Relaxed surfaces of Ti3Se4 (P63/m)

Miller indices refer to the conventional cell with roughly a = 9.9 Å, c = 3.6 Å. A slab's termination, or an adsorbate's site, needn't be the most stable one. Unless it was free, the lattice is the bulk crystal's, which may come from another functional.

A (10-10) slab (8 Se and 6 Ti atoms, net moment 3 μB), relaxed in r2SCAN with the first 10 atoms held:
14
Lattice="3.6058 0 0 0 9.9055 0 0 0 21.7874" pbc="T T F"
Se 2.704 1.923 6.118
Se 0.901 4.972 6.195
Se 0.901 8.565 6.472
Ti 2.704 6.759 6.728
Ti 0.901 1.129 7.677
Ti 2.704 3.787 7.825
Ti 0.901 7.976 9.002
Se 2.704 6.182 9.086
Se 2.704 9.881 9.221
Se 0.901 2.949 9.51
Ti 0.901 0.752 11.046
Se 0.901 8.108 11.737
Se 2.704 1.772 12.559
Ti 2.704 9.286 13.002

A (10-10) slab (8 Se and 6 Ti atoms, net moment 3.2 μB), relaxed in r2SCAN with the first 4 atoms held:
14
Lattice="3.6058 0 0 0 9.9055 0 0 0 21.7874" pbc="T T F"
Ti 2.704 9.264 6.306
Se 2.704 1.735 6.785
Se 0.901 8.084 7.563
Ti 0.901 0.713 8.315
Se 0.901 2.865 9.98
Se 2.704 5.989 10.089
Se 2.704 9.755 10.085
Ti 0.901 7.815 10.277
Ti 2.704 3.686 11.599
Ti 0.901 0.959 11.688
Ti 2.704 6.615 12.476
Se 0.901 8.405 12.803
Se 0.901 4.882 13.15
Se 2.704 1.763 13.249

A (10-10) slab with H added as an adsorbate (1 H, 16 Se and 12 Ti atoms, net moment 3.6 μB), relaxed in r2SCAN with the first 20 atoms held:
29
Lattice="7.2116 0 0 0 9.9055 0 0 0 21.7874" pbc="T T F"
Se 2.704 1.923 6.118
Se 6.31 1.923 6.118
Se 0.901 4.972 6.195
Se 4.507 4.972 6.195
Se 0.901 8.565 6.472
Se 4.507 8.565 6.472
Ti 2.704 6.759 6.728
Ti 6.31 6.759 6.728
Ti 0.901 1.129 7.677
Ti 4.507 1.129 7.677
Ti 2.704 3.787 7.825
Ti 6.31 3.787 7.825
Ti 0.901 7.976 9.002
Ti 4.507 7.976 9.002
Se 2.704 6.182 9.086
Se 6.31 6.182 9.086
Se 2.704 9.881 9.221
Se 6.31 9.881 9.221
Se 0.901 2.949 9.51
Se 4.507 2.949 9.51
Ti 0.903 0.684 11.045
Ti 4.506 0.783 11.075
Se 0.901 7.951 11.581
Se 4.507 8.304 12.052
Se 2.685 1.784 12.539
Se 6.329 1.785 12.534
Ti 2.338 9.324 13.036
Ti 6.677 9.325 13.034
H 0.902 9.238 14.289

A (10-10) slab (16 Se and 12 Ti atoms, net moment 4.7 μB), relaxed in r2SCAN with the first 20 atoms held:
28
Lattice="7.2116 0 0 0 9.9055 0 0 0 21.7874" pbc="T T F"
Se 2.704 1.923 6.118
Se 6.31 1.923 6.118
Se 0.901 4.972 6.195
Se 4.507 4.972 6.195
Se 0.901 8.565 6.472
Se 4.507 8.565 6.472
Ti 2.704 6.759 6.728
Ti 6.31 6.759 6.728
Ti 0.901 1.129 7.677
Ti 4.507 1.129 7.677
Ti 2.704 3.787 7.825
Ti 6.31 3.787 7.825
Ti 0.901 7.976 9.002
Ti 4.507 7.976 9.002
Se 2.704 6.182 9.086
Se 6.31 6.182 9.086
Se 2.704 9.881 9.221
Se 6.31 9.881 9.221
Se 0.901 2.949 9.51
Se 4.507 2.949 9.51
Ti 0.902 0.681 11.037
Ti 4.507 0.784 11.062
Se 0.902 7.928 11.599
Se 4.509 8.259 11.972
Se 2.682 1.777 12.542
Se 6.333 1.776 12.541
Ti 2.397 9.303 12.982
Ti 6.62 9.303 12.985
